Relaxed surfaces of TaHfNO3 (P21)

Miller indices refer to the conventional cell with roughly a = 5.0 Å, b = 5.1 Å, c = 5.2 Å, beta = 99.5°. A slab's termination, or an adsorbate's site, needn't be the most stable one. Unless it was free, the lattice is the bulk crystal's, which may come from another functional.

A (100) slab (6 Hf, 6 N, 18 O and 6 Ta atoms), relaxed in r2SCAN:
36
Lattice="5.0904 0 0 0 5.2785 0 0 0 29.3552" pbc="T T F"
O 1.377 0.72 7.6
O 0.896 3.385 7.581
Hf 2.204 2.273 8.644
Ta 0.395 4.863 8.698
O 3.834 3.493 9.346
N 3.877 0.763 9.364
N 1.385 3.729 10.042
O 1.304 1.028 10.078
Ta 2.86 4.934 10.739
Hf 4.85 2.267 10.779
O 3.378 1.334 11.828
O 4.117 3.999 11.866
O 1.573 4.974 12.501
O 0.807 2.345 12.553
Hf 2.337 1.424 13.596
Ta 0.295 4.051 13.623
O 3.841 2.686 14.394
N 3.908 5.224 14.415
N 1.363 2.93 14.941
O 1.296 0.19 14.962
Ta 2.84 4.103 15.732
Hf 4.882 1.452 15.759
O 3.352 0.53 16.803
O 4.118 3.179 16.854
O 0.833 1.541 17.527
O 1.572 4.155 17.489
Hf 2.305 0.608 18.576
Ta 0.315 3.22 18.616
O 3.849 1.848 19.278
N 3.931 4.425 19.313
N 1.332 2.113 19.992
O 1.289 4.66 20.009
Hf 4.749 0.603 20.711
Ta 2.94 3.291 20.657
O 3.922 2.155 21.756
O 3.441 4.769 21.774

A (111) slab (8 Hf, 8 N, 24 O and 8 Ta atoms), relaxed in r2SCAN with the first 20 atoms held:
48
Lattice="7.1656 0 0 -3.0261 6.6796 0 0 0 25.6415" pbc="T T F"
O 3.468 4.881 10.69
O -0.298 3.833 10.968
Hf 1.533 4.832 11.328
Hf -1.781 5.294 11.351
Ta 3.357 1.27 11.599
Ta 0.085 1.765 11.594
N 1.894 2.647 11.932
O 5.164 1.835 12.051
N 0.06 6.115 12.449
O 0.101 0.07 12.551
O 4.874 4.363 13.09
O 2.161 4.984 13.344
O -0.082 2.64 13.485
O 3.318 1.592 13.763
Hf 5.149 2.591 14.124
Hf 1.835 3.053 14.146
Ta 3.947 5.708 14.394
Ta 0.675 6.204 14.389
N 5.51 0.406 14.727
O -1.411 6.273 14.846
O 0.44 2.199 7.442
O 2.823 0.448 7.833
O 4.837 2.871 7.763
O 3.243 6.026 8.059
Hf 0.903 0.437 8.486
Hf 4.581 0.897 8.544
Ta -0.294 3.338 8.769
Ta 3.697 4.134 8.837
O 1.513 4.062 9.12
N -1.693 4.924 9.1
N -0.572 1.648 9.673
O 3.641 2.333 9.814
O 1.264 6.612 10.278
O 1.532 0.553 10.506
N 3.698 3.865 15.211
O 0.683 4.497 15.29
O 1.435 2.094 15.857
O 5.833 2.733 16.052
O 3.564 0.252 16.391
O 3.857 6.029 16.574
Hf 1.568 0.244 16.946
Hf 5.501 0.943 16.924
Ta 0.471 3.406 17.18
Ta 4.228 3.899 17.156
N -1.185 4.759 17.609
O 2.196 4.077 17.7
N 0.197 1.65 17.954
O 4.296 2.236 18.007

A (11-1) slab (16 Hf, 16 N, 48 O and 16 Ta atoms), relaxed in r2SCAN with the first 40 atoms held:
96
Lattice="7.1656 0 0 1.247 12.0136 0 0 0 27.4331" pbc="T T F"
Hf 3.551 4.975 11.524
Hf 7.758 10.982 11.524
O 5.468 5.742 11.666
O 2.509 11.748 11.666
Ta 1.095 1.815 11.788
Ta 5.302 7.822 11.788
O 3.182 1.364 11.891
Hf 7.403 5.165 11.946
O 7.388 7.37 11.891
Hf 4.444 11.172 11.946
Ta 4.989 1.991 12.252
Ta 2.03 7.998 12.252
O 6.775 3.234 12.542
O 3.815 9.241 12.542
O 2.068 5.866 12.743
O 6.274 11.873 12.743
O 4.062 3.697 13.027
O 1.103 9.704 13.027
O 1.079 1.544 13.717
O 5.285 7.551 13.717
N 7.042 5.403 14.2
N 4.083 11.409 14.2
N 5.26 1.871 14.27
N 2.3 7.878 14.27
Hf 7.101 3.193 14.632
Hf 4.142 9.2 14.632
O 1.852 3.96 14.775
O 6.058 9.967 14.775
Ta 4.645 0.033 14.897
Ta 1.685 6.04 14.897
O 3.772 5.589 14.999
O 7.978 11.596 14.999
Hf 3.787 3.383 15.054
Hf 7.993 9.39 15.054
Ta 1.373 0.21 15.36
Ta 5.579 6.217 15.36
O 3.158 1.452 15.65
O 7.365 7.459 15.65
O 5.618 4.084 15.851
O 2.658 10.091 15.851
O 1.019 4.996 7.59
O 4.844 0.794 7.999
N 7.148 8.957 8.017
N 2.314 11.509 8.024
N 3.095 2.929 8.107
N 5.256 5.61 8.061
Hf 7.219 6.601 8.343
O 2.043 7.585 8.261
Hf 2.839 0.724 8.447
O 3.968 9.144 8.544
O 6.588 2.992 8.564
Ta 1.766 9.642 8.645
Ta 4.767 3.815 8.685
Hf 6.665 0.838 8.833
Hf 3.847 6.974 8.94
Ta 1.493 3.795 9.014
Ta 5.752 9.643 9.228
O 3.136 5.071 9.453
O 7.388 10.953 9.479
O 1.405 1.689 9.558
O 5.73 7.649 9.694
O 4.699 11.418 9.832
O 7.683 5.55 9.94
O 4.73 3.382 10.584
O 1.801 9.346 10.552
N 6.423 1.162 11.021
N 3.495 7.193 11.049
N 1.683 3.643 11.137
N 5.938 9.653 11.22
O 0.444 1.896 16.093
O 4.528 7.916 16.159
O 1.713 5.798 16.794
O 5.816 11.714 16.806
N 7.603 9.692 17.137
N 3.467 3.559 17.271
N 1.524 0.124 17.435
N 5.874 6.171 17.37
O 7.406 3.832 17.828
Hf 3.514 1.411 17.883
Hf 7.652 7.32 17.91
O 5.457 2.082 17.999
Ta 2.142 10.244 17.979
Hf 0.265 1.809 18.077
Ta 5.255 4.307 18.107
Hf 4.397 7.607 18.144
O 4.271 9.804 18.209
O 2.37 8.249 18.277
Ta 2.036 4.511 18.357
Ta 6.151 10.456 18.393
O 3.683 5.696 18.693
O 6.17 8.415 18.949
O 1.987 2.48 19.026
O 1.087 5.956 19.224
O 5.472 12.004 19.229
O 8.07 10.891 19.259
O 5.492 4.061 19.814

A (101) slab (8 Hf, 8 N, 24 O and 8 Ta atoms), relaxed in r2SCAN:
48
Lattice="5.0904 0 0 0 7.8583 0 0 0 27.3041" pbc="T T F"
O 4.442 5.054 6.883
O 1.366 7.801 7.283
O 3.606 1.867 7.629
Hf 4.923 3.329 7.874
Ta 0.35 6.356 7.888
N 1.515 4.791 8.203
Hf 2.495 0.815 8.837
N 3.876 6.865 9.035
O 0.981 2.183 9.144
O 4.073 3.891 9.594
Ta 2.69 5.304 9.626
O 1.307 6.904 9.741
O 3.748 1.266 10.647
O 1.457 4.272 10.908
Ta 0.21 2.74 11.142
Hf 4.831 7.377 11.087
O 3.341 5.953 11.444
N 1.182 1.139 11.576
N 3.818 3.167 12.458
O 0.738 6.327 12.577
Ta 2.688 1.527 12.832
Hf 2.231 4.956 12.846
O 3.97 0.108 13.044
O 1.221 3.14 13.103
O 3.766 5.337 14.201
O 1.425 0.51 14.26
Hf 4.776 3.521 14.458
Ta 0.143 6.95 14.472
O 3.283 2.149 14.727
N 1.273 5.309 14.846
N 3.727 7.338 15.728
O 0.795 2.524 15.86
Hf 2.285 1.099 16.217
Ta 2.755 5.736 16.162
O 4.002 4.205 16.396
O 1.203 7.21 16.658
O 3.852 1.573 17.563
Ta 0.145 3.172 17.678
O 1.527 4.585 17.711
O 3.526 6.294 18.16
N 1.331 1.612 18.269
Hf 5.041 7.662 18.467
N 4.06 3.686 19.101
Ta 2.895 2.12 19.417
Hf 2.378 5.148 19.43
O 1.061 6.61 19.675
O 3.911 0.675 20.021
O 1.897 3.422 20.422
